Relaxed point defects in Li5K27Si32 (P1)

Each is one defect in a periodic cell, named by the atoms that it adds and removes. Nearby atoms may have rearranged, and its site needn't be the most stable one. Unless it was free, the lattice is the bulk crystal's, which may come from another functional.

Li in place of one Si atom (K27Li6Si31, charge +2, atomic moments summing to 0.3 μB), loosely relaxed in r2SCAN:
64
Lattice="-12.3841 -0.0007 0.0004 -0.1565 -0.0926 -12.4818 0.0517 -12.52 -0.0004" pbc="T T T"
Li -11.998 -12.256 -12.459
K -2.912 -3.716 -12.105
K -2.483 -9.969 -12.029
Si -8.174 -5.105 -11.992
Si -6.339 -3.491 -11.898
Si -11.561 -9.602 -11.255
Si -8.093 -3.442 -10.28
K -6.157 -8.697 -10.17
Si -6.516 -5.223 -10.201
K -11.284 -2.647 -10.247
Si -11 -11.675 -10.048
Si -9.734 -9.751 -9.906
K -1.797 -0.481 -9.909
K -3.388 -6.494 -9.784
K -7.879 -0.195 -9.323
K -9.482 -6.48 -9.185
Li -0.308 -7.938 -9.066
Si -4.446 -11.39 -8.997
Si -0.297 -5.379 -8.905
Si -2.796 -9.657 -8.762
Si -1.871 -3.616 -8.809
K -5.082 -2.488 -8.849
Li -0.211 -10.415 -8.183
Si -12.409 -3.621 -7.271
Si -4.614 -9.71 -7.228
Si -2.869 -11.411 -7.135
Si -1.857 -5.196 -7.035
K -8.848 -3.705 -7.009
K -8.131 -9.871 -6.919
Li -5.344 -12.229 -6.471
Li -11.774 -6.099 -6.501
K -5.429 -5.917 -6.308
K -11.446 -0.221 -6.253
K -2.684 -2.111 -5.872
Si -7.854 -0.604 -5.893
Si -11.064 -8.616 -5.817
Si -9.293 -6.926 -5.769
K -2.055 -8.318 -5.703
Si -6.091 -2.242 -5.606
Si -9.415 -8.585 -4.063
Si -11.061 -6.86 -4.102
Si -7.94 -2.193 -4.105
K -6.078 -9.43 -4.045
K -11.191 -3.376 -3.979
Si -6.321 -0.427 -3.999
K -3.016 -11.691 -3.701
K -1.768 -5.468 -3.529
K -9.298 -11.756 -3.243
K -7.965 -5.522 -3.028
Si -4.765 -6.689 -2.628
K -4.953 -3.219 -2.6
Si -1.644 -2.141 -2.607
Si -3.22 -8.5 -2.512
Si -12.408 -0.382 -2.538
K -12.346 -9.427 -2.425
Si -5.048 -8.449 -0.972
Si -12.371 -2.178 -0.889
Si -1.787 -0.539 -0.862
Si -3.192 -6.871 -0.772
K -8.938 -2.102 -0.846
K -8.555 -8.277 -0.633
K -5.134 -12.366 -0.463
Li -5.607 -5.927 -0.183
K -11.931 -5.918 -0.002

Si in place of one K atom (K26Li5Si33, charge +1), relaxed in r2SCAN:
64
Lattice="-12.3841 -0.0007 0.0004 -0.1565 -0.0926 -12.4818 0.0517 -12.52 -0.0004" pbc="T T T"
K -11.8 -6.101 -12.392
K -2.367 -10.1 -12.146
K -2.967 -3.692 -12.04
Si -9.458 -11.364 -11.844
Si -8.294 -5.194 -11.837
Si -6.44 -3.604 -11.797
Si -11.33 -9.845 -11.745
Si -11.152 -11.728 -10.173
K -11.369 -2.723 -10.237
K -6.389 -8.932 -10.124
Si -6.585 -5.384 -10.104
Si -8.106 -3.559 -10.108
Si -9.69 -9.858 -9.979
K -1.853 -0.523 -9.859
K -3.386 -6.698 -9.613
Li -0.126 -9.502 -9.401
K -8.05 -0.199 -9.105
Si -4.629 -11.544 -8.969
Si -2.872 -9.914 -8.939
K -9.62 -6.696 -8.943
Si -0.392 -5.546 -8.781
Si -1.926 -3.71 -8.833
K -5.136 -2.588 -8.709
Si -4.654 -9.684 -7.372
Si -0.13 -3.637 -7.268
Si -3.021 -11.456 -7.139
Si -1.981 -5.185 -6.975
K -9.01 -3.582 -6.867
K -11.567 -11.882 -6.592
Li -5.499 -12.189 -6.435
K -5.638 -6.07 -6.278
Li -11.795 -6.017 -6.332
K -7.796 -9.706 -6.186
K -1.863 -8.417 -6.09
K -2.758 -2.066 -5.894
Si -8.1 -0.532 -5.732
Si -10.923 -8.429 -5.454
Si -9.266 -6.686 -5.536
Si -6.265 -2.121 -5.51
K -11.268 -2.984 -4.092
Si -6.468 -0.241 -3.961
Si -8.028 -2.047 -3.901
Si -11.005 -6.563 -3.836
K -3.311 -11.626 -3.723
Si -9.302 -8.216 -3.708
K -1.699 -5.309 -3.625
Si -5.573 -8.637 -3.383
K -9.343 -11.537 -2.936
K -8.056 -5.218 -2.828
Si -3.26 -8.356 -2.699
Si -4.854 -6.5 -2.571
Si -1.854 -2.13 -2.634
Si -0.325 -0.306 -2.594
K -12.266 -9.392 -2.529
K -5.078 -2.928 -2.497
Si -5.062 -8.45 -1.038
Si -0.152 -2.12 -0.964
Si -3.243 -6.898 -0.86
Si -2.027 -0.563 -0.859
K -8.459 -8.293 -0.557
K -9.066 -2.003 -0.638
K -5.602 -12.344 -0.156
Li -11.794 -12.219 -0.155
Li -5.731 -5.919 -0.027

Si in place of one K atom (K26Li5Si33, charge +3), relaxed in r2SCAN:
64
Lattice="-12.3841 -0.0007 0.0004 -0.1565 -0.0926 -12.4818 0.0517 -12.52 -0.0004" pbc="T T T"
K -2.64 -10.054 -12.114
K -2.97 -3.552 -11.97
Si -8.258 -5.162 -11.925
Si -6.429 -3.559 -11.759
Si -9.804 -11.488 -11.425
Si -11.734 -10.096 -11.157
K -6.199 -8.876 -10.242
Si -8.199 -3.57 -10.157
K -11.431 -2.152 -10.181
Si -6.617 -5.378 -10.136
Si -9.768 -9.491 -10.007
K -3.216 -6.586 -9.872
Si -0.841 -11.375 -9.486
Si -10.796 -11.478 -9.256
K -7.729 -0.384 -9.22
K -9.716 -6.318 -9.092
Si -4.118 -11.914 -9.043
Si -0.442 -4.911 -8.952
Si -2.644 -10.018 -8.797
Si -2.18 -0.689 -8.806
Si -1.945 -3.11 -8.716
K -5.18 -2.741 -8.731
Li -11.951 -9.135 -8.231
Si -2.738 -11.645 -7.052
Si -2.122 -4.833 -7.11
Si -0.175 -3.398 -7.1
K -8.652 -9.875 -6.854
K -9.133 -3.432 -6.915
Li -5.38 -12.374 -6.478
Li -11.945 -5.864 -6.414
K -5.886 -5.593 -6.157
K -11.86 -12.423 -6.091
K -2.324 -8.249 -5.891
Si -7.95 -0.429 -5.762
Si -11.305 -8.316 -5.677
Si -9.433 -6.738 -5.691
Si -6.272 -2.175 -5.565
K -2.894 -2.071 -5.547
Si -9.6 -8.421 -4.002
Si -11.139 -6.6 -3.96
Si -8.027 -2.019 -3.978
Si -6.306 -0.36 -3.954
K -6.332 -9.432 -3.911
K -11.26 -3.162 -3.911
K -3.134 -11.647 -3.534
K -1.896 -5.396 -3.536
K -9.423 -11.699 -2.959
K -8.106 -5.373 -2.893
Si -3.349 -8.438 -2.625
Si -4.926 -6.646 -2.623
Si -0.243 -0.363 -2.61
K -0.108 -9.321 -2.46
K -5.09 -3.212 -2.49
Si -1.797 -2.168 -2.494
Si -5.098 -8.443 -0.994
Si -3.253 -6.84 -0.852
Si -0.026 -2.096 -0.914
Si -1.871 -0.52 -0.79
K -8.98 -2.02 -0.652
K -8.582 -8.288 -0.612
K -5.317 -0.007 -0.347
Li -11.897 -12.174 -0.165
Li -5.654 -5.941 -0.126
K -11.805 -5.489 -0.077

Si in place of one K atom (K26Li5Si33, charge -1), relaxed in r2SCAN:
64
Lattice="-12.3841 -0.0007 0.0004 -0.1565 -0.0926 -12.4818 0.0517 -12.52 -0.0004" pbc="T T T"
K -11.984 -5.877 -12.107
K -3.023 -3.758 -12.053
Si -9.569 -11.177 -11.92
K -2.353 -10.206 -11.911
Si -8.192 -5.165 -11.943
Si -6.424 -3.5 -11.861
Si -11.322 -9.51 -11.747
K -6.406 -8.704 -10.315
Si -6.526 -5.251 -10.171
Si -8.174 -3.514 -10.233
Si -11.231 -11.318 -10.138
Si -9.57 -9.618 -10.115
K -0.32 -1.716 -10.063
K -3.485 -6.966 -9.651
Si -4.753 -11.304 -9.305
Li -12.381 -8.826 -9.319
K -8.219 -0.256 -9.332
K -9.597 -6.428 -9.073
Si -1.925 -4.202 -8.879
K -5.005 -2.611 -8.901
Si -2.66 -10.114 -8.627
Si -0.513 -6.107 -8.605
Si -2.949 -12.521 -8.409
Si -12.376 -3.989 -7.518
Si -4.753 -9.764 -7.425
K -8.232 -9.818 -6.963
K -8.94 -3.589 -6.993
K -12.037 -11.623 -6.756
Si -1.905 -5.328 -6.796
Li -5.366 -12.343 -6.622
Si -3.012 -11.15 -6.478
Li -11.717 -6.173 -6.279
K -5.458 -5.852 -6.279
K -2.551 -2.195 -5.933
Si -7.901 -0.561 -5.877
K -1.924 -8.308 -5.672
Si -9.163 -6.808 -5.679
Si -6.122 -2.208 -5.594
Si -10.878 -8.518 -5.494
K -11.216 -3.173 -4.179
K -5.876 -9.397 -4.12
Si -6.319 -0.341 -4.052
Si -7.944 -2.096 -4.044
Si -9.096 -8.41 -3.918
Si -10.77 -6.714 -3.853
K -3.124 -11.736 -3.271
K -1.578 -5.478 -3.312
K -9.337 -11.669 -3.137
K -7.846 -5.329 -2.927
Si -1.741 -2.182 -2.607
K -12.202 -9.396 -2.463
Si -4.648 -6.65 -2.514
K -4.977 -3.085 -2.538
Si -0.098 -0.469 -2.521
Si -3.083 -8.454 -2.444
Si -0.012 -2.355 -0.975
Si -4.931 -8.475 -0.934
K -8.405 -8.172 -0.726
Si -1.761 -0.704 -0.734
Si -3.091 -6.91 -0.641
K -9.109 -2.021 -0.622
K -5.654 -12.083 -0.201
Li -11.732 -12.116 -0.134
Li -5.554 -5.926 -0.114

Si in place of one K atom (K26Li5Si33, charge -3), relaxed in r2SCAN:
64
Lattice="-12.3841 -0.0007 0.0004 -0.1565 -0.0926 -12.4818 0.0517 -12.52 -0.0004" pbc="T T T"
K -2.897 -3.803 -12.081
K -2.765 -10.297 -12.006
Si -8.226 -5.293 -11.921
Si -9.718 -11.385 -11.77
Si -6.386 -3.723 -11.717
Si -11.515 -9.794 -11.54
K -6.203 -9.026 -10.304
Si -8.18 -3.681 -10.163
K -11.372 -2.6 -10.232
Si -6.633 -5.504 -10.092
Si -11.323 -11.665 -9.964
K -7.49 -0.169 -9.975
Si -9.705 -9.915 -9.939
K -3.324 -6.7 -9.67
K -1.945 -0.443 -9.712
Li -0.199 -9.507 -9.15
K -9.677 -6.715 -9.106
Si -0.372 -5.364 -8.763
Si -1.978 -3.608 -8.773
Si -4.529 -11.512 -8.702
K -5.214 -2.67 -8.745
Si -2.858 -9.845 -8.636
Si -4.752 -9.614 -7.197
Si -0.184 -3.484 -7.209
K -9.062 -3.633 -6.991
K -8.273 -9.904 -6.883
Si -1.96 -5.114 -6.939
Si -3.063 -11.297 -6.753
Li -5.534 -12.252 -6.482
K -11.719 -12.019 -6.371
Li -11.798 -5.969 -6.366
K -5.508 -5.915 -6.16
Si -8.079 -0.668 -5.931
K -1.955 -8.289 -5.822
Si -9.221 -6.753 -5.676
K -2.886 -2.006 -5.731
Si -11.003 -8.393 -5.604
Si -6.305 -2.325 -5.627
Si -6.397 -0.356 -4.203
K -11.178 -3.092 -4.084
K -6.019 -9.372 -4.026
Si -8.005 -2.077 -3.985
Si -9.299 -8.37 -3.928
Si -10.918 -6.621 -3.929
K -1.723 -5.325 -3.465
K -3.434 -11.54 -3.038
K -7.798 -5.33 -2.925
K -8.921 -11.554 -2.682
Si -2.938 -8.242 -2.622
Si -1.712 -2.145 -2.591
Si -4.656 -6.559 -2.546
Si -0.108 -0.388 -2.508
K -12.208 -9.444 -2.446
K -5.06 -2.301 -2.047
Si -4.823 -8.563 -1.191
Si -12.297 -2.311 -1.023
Si -5.935 -10.519 -0.739
Si -1.726 -0.733 -0.699
K -8.465 -8.39 -0.576
Si -3.085 -6.91 -0.645
K -8.888 -2.01 -0.65
K -11.854 -6.105 -0.054
Li -5.546 -6.058 -0.122
Li -11.802 -12.242 -0.03

Si in place of one K atom (K26Li5Si33, charge +2, atomic moments summing to 0.4 μB), relaxed in r2SCAN:
64
Lattice="-12.3841 -0.0007 0.0004 -0.1565 -0.0926 -12.4818 0.0517 -12.52 -0.0004" pbc="T T T"
K -2.601 -10.037 -12.117
Si -8.239 -5.166 -11.914
K -2.931 -3.555 -11.899
Si -6.415 -3.562 -11.74
Si -9.762 -11.434 -11.515
Si -11.662 -9.98 -11.223
K -6.157 -8.928 -10.223
K -11.454 -2.145 -10.151
Si -6.603 -5.38 -10.117
Si -8.189 -3.576 -10.141
Si -9.661 -9.522 -10.02
K -3.193 -6.65 -9.864
Si -0.776 -11.356 -9.694
Si -10.758 -11.507 -9.321
K -7.773 -0.356 -9.208
Si -4.178 -11.867 -9.139
K -9.736 -6.349 -9.106
Si -0.489 -4.899 -8.963
Si -2.59 -10.064 -8.787
Si -2.214 -0.551 -8.774
K -5.161 -2.688 -8.73
Si -1.918 -3.036 -8.639
Li -11.954 -9.214 -8.332
Si -2.138 -4.843 -7.117
Si -0.165 -3.426 -7.071
Si -2.934 -11.615 -7.02
K -8.668 -9.921 -6.868
K -9.135 -3.443 -6.901
Li -5.422 -12.363 -6.449
Li -11.964 -5.882 -6.441
K -11.994 -12.378 -6.216
K -5.851 -5.591 -6.192
K -2.308 -8.286 -5.918
Si -11.29 -8.331 -5.697
Si -9.416 -6.756 -5.709
Si -7.961 -0.453 -5.721
K -2.892 -2.053 -5.55
Si -6.272 -2.188 -5.525
Si -9.587 -8.436 -4.016
Si -11.12 -6.608 -3.982
K -6.315 -9.457 -3.919
K -11.271 -3.14 -3.912
Si -8.044 -2.053 -3.949
Si -6.333 -0.39 -3.898
K -1.882 -5.397 -3.566
K -3.174 -11.659 -3.507
K -9.462 -11.713 -2.942
K -8.1 -5.384 -2.901
Si -3.33 -8.425 -2.632
Si -4.921 -6.646 -2.631
Si -0.274 -0.347 -2.583
K -5.072 -3.209 -2.454
Si -1.795 -2.183 -2.49
K -0.077 -9.311 -2.43
Si -5.075 -8.44 -0.999
Si -3.244 -6.823 -0.864
Si -0.027 -2.085 -0.902
Si -1.904 -0.55 -0.774
K -8.559 -8.308 -0.616
K -8.979 -1.999 -0.619
K -5.271 -12.52 -0.23
Li -5.642 -5.951 -0.111
K -11.792 -5.507 -0.062
Li -11.971 -12.155 -0.046

Si in place of one K atom (K26Li5Si33, charge -2, atomic moments summing to 0.3 μB), relaxed in r2SCAN:
64
Lattice="-12.3841 -0.0007 0.0004 -0.1565 -0.0926 -12.4818 0.0517 -12.52 -0.0004" pbc="T T T"
K -12.011 -5.881 -12.06
K -3.023 -3.773 -12.025
Si -9.581 -11.146 -11.932
K -2.362 -10.222 -11.912
Si -8.181 -5.164 -11.94
Si -6.414 -3.498 -11.871
Si -11.343 -9.483 -11.803
K -6.446 -8.702 -10.357
Si -11.264 -11.282 -10.168
Si -6.5 -5.252 -10.185
Si -8.147 -3.515 -10.228
Si -9.621 -9.57 -10.141
K -0.346 -1.681 -9.962
K -3.514 -7.006 -9.649
Li -12.423 -8.851 -9.363
Si -4.817 -11.294 -9.303
K -8.286 -0.241 -9.3
K -9.61 -6.398 -9.05
Si -1.906 -4.264 -8.9
K -5.002 -2.624 -8.87
Si -2.711 -10.133 -8.648
Si -0.548 -6.209 -8.588
Si -2.997 -12.532 -8.413
Si -4.809 -9.734 -7.451
Si -12.359 -4.063 -7.546
K -8.255 -9.821 -6.995
K -8.968 -3.507 -6.976
K -12.034 -11.645 -6.761
Si -1.917 -5.363 -6.801
Li -5.373 -12.324 -6.62
Si -3.051 -11.157 -6.486
Li -11.709 -6.169 -6.268
K -5.463 -5.884 -6.295
K -2.49 -2.187 -5.942
Si -7.845 -0.54 -5.842
K -1.897 -8.341 -5.714
Si -9.135 -6.768 -5.683
Si -10.853 -8.483 -5.494
Si -6.081 -2.211 -5.544
K -11.221 -3.093 -4.23
K -5.847 -9.427 -4.147
Si -7.923 -2.068 -4.015
Si -6.263 -0.347 -4.001
Si -9.057 -8.388 -3.939
Si -10.727 -6.686 -3.842
K -3.064 -11.765 -3.291
K -1.555 -5.489 -3.33
K -9.353 -11.658 -3.177
K -7.82 -5.292 -2.936
Si -1.706 -2.208 -2.567
K -12.189 -9.394 -2.498
Si -3.077 -8.455 -2.459
Si -4.642 -6.651 -2.528
K -4.935 -3.085 -2.525
Si -0.082 -0.488 -2.456
Si -4.929 -8.476 -0.953
Si -0.008 -2.371 -0.899
K -8.42 -8.149 -0.752
Si -3.088 -6.914 -0.653
Si -1.77 -0.734 -0.688
K -9.11 -2.013 -0.615
K -5.659 -12.099 -0.2
Li -11.74 -12.125 -0.105
Li -5.544 -5.927 -0.129

Si in place of one Li atom (K27Li4Si33, charge -1), relaxed in r2SCAN:
64
Lattice="-12.3841 -0.0007 0.0004 -0.1565 -0.0926 -12.4818 0.0517 -12.52 -0.0004" pbc="T T T"
Li -12.029 -12.111 -12.442
K -2.23 -9.767 -12.071
K -2.892 -3.654 -12.003
Si -9.551 -11.35 -11.928
Si -11.074 -9.425 -11.875
Si -8.197 -5.19 -11.888
Si -6.387 -3.578 -11.649
K -6.351 -8.881 -10.195
K -11.385 -2.818 -10.19
Si -6.575 -5.447 -10.084
Si -8.157 -3.682 -10.05
Si -10.789 -12.058 -9.958
Si -9.599 -9.94 -9.996
Si -12.05 -10.061 -9.815
K -3.303 -6.641 -9.821
K -1.916 -0.319 -9.752
K -9.801 -6.746 -9.153
Si -3.44 -9.962 -8.995
K -7.989 -0.515 -9.047
Si -5.011 -11.697 -8.756
Si -0.436 -5.367 -8.691
Si -1.955 -3.53 -8.744
K -5.178 -2.702 -8.591
Si -5.023 -9.787 -7.217
Si -3.233 -11.399 -7.112
Si -0.241 -3.524 -7.096
K -1.515 -8.482 -6.957
Si -2.099 -5.099 -6.96
K -8.413 -9.886 -6.829
K -9.084 -3.595 -6.804
K -11.803 -11.992 -6.681
Li -5.661 -12.241 -6.291
K -5.52 -6.194 -6.287
Li -11.781 -5.908 -6.3
K -2.901 -2.011 -5.75
Si -9.183 -6.753 -5.677
Si -10.994 -8.336 -5.453
Si -8.158 -0.544 -5.549
Si -6.357 -2.171 -5.386
K -6.064 -9.353 -3.977
K -11.297 -2.926 -3.961
Si -10.821 -6.47 -3.892
Si -9.258 -8.263 -3.832
Si -6.46 -0.311 -3.81
K -1.759 -5.421 -3.654
Si -8.063 -2.069 -3.729
K -3.174 -11.531 -3.626
K -9.448 -11.558 -2.892
K -7.871 -5.281 -2.903
K -12.319 -9.208 -2.559
Si -3.159 -8.306 -2.618
Si -4.773 -6.564 -2.535
Si -1.817 -2.024 -2.496
Si -0.294 -0.184 -2.476
K -5.035 -3.06 -2.38
Si -4.831 -8.373 -0.908
Si -0.069 -1.989 -0.872
Si -3.051 -6.724 -0.827
K -8.19 -8.25 -0.684
Si -1.949 -0.445 -0.714
K -8.971 -1.963 -0.493
K -11.61 -5.897 -0.327
K -5.439 -12.112 -0.062
Li -5.529 -5.916 -0.061

Si in place of one Li atom (K27Li4Si33, charge -3), relaxed in r2SCAN:
64
Lattice="-12.3841 -0.0007 0.0004 -0.1565 -0.0926 -12.4818 0.0517 -12.52 -0.0004" pbc="T T T"
Li -11.739 -12.403 -12.437
K -2.14 -10.048 -12.203
Si -9.106 -11.579 -12.056
Si -10.933 -9.959 -12.145
K -2.874 -3.776 -11.962
K -12.194 -6.782 -11.849
Si -8.105 -5.322 -11.838
Si -6.354 -3.629 -11.689
K -6.307 -8.972 -10.345
Si -9.558 -10.047 -10.228
K -11.39 -2.449 -10.213
Si -11.802 -10.97 -10.14
Si -8.124 -3.719 -10.092
Si -6.459 -5.434 -10.048
K -2.02 -0.393 -9.75
K -3.166 -6.765 -9.593
Si -0.863 -9.143 -9.347
K -8.187 -0.372 -9.228
K -9.785 -6.885 -9.14
Si -4.799 -11.517 -8.766
Si -2.898 -10.035 -8.66
Si -0.308 -5.168 -8.696
Si -2 -3.499 -8.688
K -5.22 -2.532 -8.698
Si -4.798 -9.529 -7.321
Si -0.186 -3.276 -7.166
K -8.312 -9.869 -7.003
K -12.148 -11.372 -6.922
Si -1.879 -5.009 -6.862
K -9.098 -3.613 -6.886
Si -3.33 -11.396 -6.776
Li -5.666 -12.245 -6.388
K -5.586 -5.956 -6.399
Li -11.745 -5.878 -6.363
K -1.874 -8.274 -6.081
Si -9.12 -6.755 -5.777
K -2.899 -2 -5.719
Si -8.098 -0.601 -5.676
Si -10.92 -8.343 -5.58
Si -6.323 -2.258 -5.479
K -5.975 -9.361 -4.065
K -11.316 -2.835 -4.078
Si -9.176 -8.287 -3.952
Si -10.755 -6.506 -3.988
Si -6.413 -0.403 -3.916
Si -8.055 -2.125 -3.847
K -3.236 -11.616 -3.397
K -1.553 -5.342 -3.42
K -9.395 -11.612 -2.878
K -7.873 -5.35 -2.875
K -12.175 -9.284 -2.627
Si -3.027 -8.293 -2.647
Si -4.666 -6.576 -2.554
Si -1.869 -2.097 -2.535
K -5.04 -3.116 -2.417
Si -0.341 -0.257 -2.424
Si -4.769 -8.468 -1.017
Si -0.084 -2.174 -0.954
Si -3.016 -6.82 -0.77
K -8.21 -8.335 -0.726
Si -1.938 -0.641 -0.654
K -8.984 -2.188 -0.608
K -5.639 -12.202 -0.207
Li -5.468 -5.996 -0.05

Si in place of one Li atom (K27Li4Si33, charge -5), relaxed in r2SCAN:
64
Lattice="-12.3841 -0.0007 0.0004 -0.1565 -0.0926 -12.4818 0.0517 -12.52 -0.0004" pbc="T T T"
Li -5.669 -6.09 -12.476
K -11.962 -6.392 -12.166
Si -9.279 -11.502 -12.107
K -2.097 -9.893 -11.968
Si -11.239 -9.749 -11.903
K -2.837 -3.68 -11.935
Si -8.153 -5.332 -11.795
Si -6.352 -3.689 -11.64
K -6.418 -8.944 -10.291
Si -11.237 -11.6 -10.203
K -11.415 -2.504 -10.184
Si -9.573 -9.867 -10.14
Si -8.145 -3.691 -10.073
Si -6.547 -5.465 -9.98
K -3.269 -6.711 -9.743
K -1.929 -0.209 -9.739
Si -11.963 -9.374 -9.564
K -8.299 -0.342 -9.225
K -9.797 -6.76 -9.056
Si -3.523 -9.977 -8.975
Si -0.428 -5.246 -8.759
Si -5.163 -11.655 -8.748
Si -2.005 -3.455 -8.645
K -5.253 -2.558 -8.626
Si -5.115 -9.732 -7.22
Si -3.36 -11.393 -7.075
Si -0.201 -3.457 -7.108
K -8.531 -9.884 -6.946
K -1.554 -8.501 -6.899
Si -2.032 -5.122 -6.945
K -9.067 -3.5 -6.851
K -11.906 -11.729 -6.841
Li -5.683 -12.235 -6.291
K -5.569 -6.102 -6.321
Li -11.789 -5.847 -6.305
Si -9.169 -6.607 -5.678
K -2.816 -1.962 -5.696
Si -8.042 -0.587 -5.582
Si -10.985 -8.217 -5.492
Si -6.238 -2.23 -5.373
K -11.219 -2.91 -4.037
K -6.01 -9.394 -3.945
Si -9.195 -8.22 -3.928
Si -10.758 -6.429 -3.83
Si -6.329 -0.365 -3.803
Si -7.966 -2.091 -3.748
K -1.671 -5.473 -3.568
K -3.095 -11.585 -3.548
K -9.425 -11.592 -3.001
K -7.833 -5.3 -2.816
K -12.233 -9.329 -2.624
Si -3.092 -8.344 -2.514
Si -4.71 -6.601 -2.473
Si -1.809 -2.149 -2.479
Si -0.258 -0.333 -2.535
K -4.978 -3.102 -2.332
Si -4.819 -8.421 -0.86
Si -12.376 -2.181 -0.934
K -8.324 -8.358 -0.695
Si -3.046 -6.762 -0.72
Si -1.809 -0.568 -0.678
K -8.919 -2.094 -0.541
Li -11.528 -12.214 -0.189
K -5.617 -12.064 -0.096

Si in place of one Li atom (K27Li4Si33, charge -2, atomic moments summing to 0.4 μB), relaxed in r2SCAN:
64
Lattice="-12.3841 -0.0007 0.0004 -0.1565 -0.0926 -12.4818 0.0517 -12.52 -0.0004" pbc="T T T"
K -2.153 -10.046 -12.212
Si -11.005 -9.907 -12.059
Si -9.173 -11.566 -11.99
K -12.103 -6.607 -11.952
K -2.884 -3.765 -12
Si -8.127 -5.302 -11.831
Si -6.358 -3.628 -11.693
K -6.315 -8.958 -10.324
Si -9.591 -10.029 -10.179
K -11.381 -2.435 -10.229
Si -11.762 -11.119 -10.144
Si -8.124 -3.692 -10.088
Si -6.476 -5.427 -10.042
K -2.038 -0.425 -9.802
K -3.153 -6.727 -9.619
Si -0.819 -9.292 -9.316
K -8.149 -0.365 -9.207
K -9.731 -6.83 -9.114
Si -4.806 -11.564 -8.773
Si -3.009 -10.009 -8.765
Si -0.291 -5.195 -8.715
Si -1.969 -3.513 -8.72
K -5.194 -2.583 -8.691
Si -4.823 -9.579 -7.292
Si -0.162 -3.31 -7.184
K -8.316 -9.838 -6.961
Si -3.271 -11.403 -6.876
Si -1.878 -5.022 -6.89
K -9.072 -3.608 -6.878
K -12.017 -11.542 -6.841
Li -5.646 -12.23 -6.355
Li -11.746 -5.874 -6.354
K -5.577 -5.934 -6.365
K -1.885 -8.282 -6.095
Si -9.116 -6.756 -5.733
K -2.867 -2.018 -5.742
Si -8.104 -0.558 -5.669
Si -10.935 -8.335 -5.579
Si -6.31 -2.201 -5.492
K -11.298 -2.874 -4.073
K -6.018 -9.327 -4.031
Si -10.778 -6.508 -3.97
Si -9.217 -8.304 -3.922
Si -8.036 -2.102 -3.858
Si -6.423 -0.355 -3.909
K -3.231 -11.608 -3.442
K -1.58 -5.355 -3.441
K -9.396 -11.611 -2.854
K -7.886 -5.345 -2.85
K -12.201 -9.281 -2.617
Si -3.054 -8.306 -2.642
Si -1.859 -2.1 -2.564
Si -4.666 -6.565 -2.518
Si -0.336 -0.258 -2.471
K -5.038 -3.094 -2.428
Si -4.789 -8.471 -1
Si -0.085 -2.161 -0.973
Si -3.009 -6.845 -0.752
K -8.244 -8.338 -0.697
Si -1.943 -0.625 -0.701
K -8.982 -2.162 -0.603
K -5.636 -12.203 -0.195
Li -11.613 -12.295 -0.015
Li -5.479 -5.994 -0.038

Si in place of one Li atom (K27Li4Si33, charge -4, atomic moments summing to 0.3 μB), loosely relaxed in r2SCAN:
64
Lattice="-12.3841 -0.0007 0.0004 -0.1565 -0.0926 -12.4818 0.0517 -12.52 -0.0004" pbc="T T T"
K -11.966 -6.43 -12.136
Si -9.329 -11.523 -12.045
K -2.105 -9.885 -11.975
K -2.842 -3.673 -11.966
Si -11.234 -9.754 -11.887
Si -8.159 -5.312 -11.79
Si -6.356 -3.667 -11.636
K -6.397 -8.923 -10.267
Si -11.203 -11.629 -10.174
K -11.402 -2.516 -10.211
Si -9.566 -9.858 -10.116
Si -8.15 -3.669 -10.071
Si -6.557 -5.442 -9.97
K -1.921 -0.205 -9.766
K -3.287 -6.682 -9.746
Si -11.95 -9.395 -9.559
K -8.261 -0.342 -9.206
K -9.781 -6.759 -9.051
Si -3.488 -9.961 -8.971
Si -0.419 -5.257 -8.771
Si -5.117 -11.65 -8.738
Si -1.979 -3.447 -8.68
K -5.233 -2.564 -8.626
Si -5.078 -9.734 -7.208
Si -3.317 -11.387 -7.077
Si -0.18 -3.459 -7.135
Si -2.015 -5.092 -6.956
K -11.901 -11.699 -6.861
K -8.49 -9.879 -6.93
K -1.548 -8.467 -6.909
K -9.047 -3.539 -6.846
Li -5.673 -12.229 -6.286
K -5.56 -6.099 -6.314
Li -11.778 -5.86 -6.309
Si -9.165 -6.659 -5.665
K -2.823 -1.973 -5.722
Si -8.066 -0.591 -5.583
Si -10.981 -8.258 -5.495
Si -6.257 -2.219 -5.384
K -11.239 -2.942 -4.027
K -6.023 -9.376 -3.948
Si -9.216 -8.256 -3.897
Si -10.779 -6.466 -3.84
Si -7.986 -2.107 -3.756
Si -6.372 -0.358 -3.81
K -3.13 -11.585 -3.555
K -1.673 -5.47 -3.568
K -9.423 -11.606 -2.954
K -7.851 -5.322 -2.811
K -12.251 -9.325 -2.605
Si -0.275 -0.317 -2.557
Si -3.105 -8.346 -2.521
Si -4.707 -6.59 -2.483
Si -1.823 -2.138 -2.512
K -4.996 -3.091 -2.344
Si -0.013 -2.148 -0.958
Si -4.829 -8.408 -0.866
K -8.315 -8.376 -0.669
Si -3.041 -6.764 -0.73
Si -1.838 -0.549 -0.717
K -8.929 -2.087 -0.544
Li -11.561 -12.212 -0.182
K -5.612 -12.064 -0.086
Li -5.521 -5.982 0
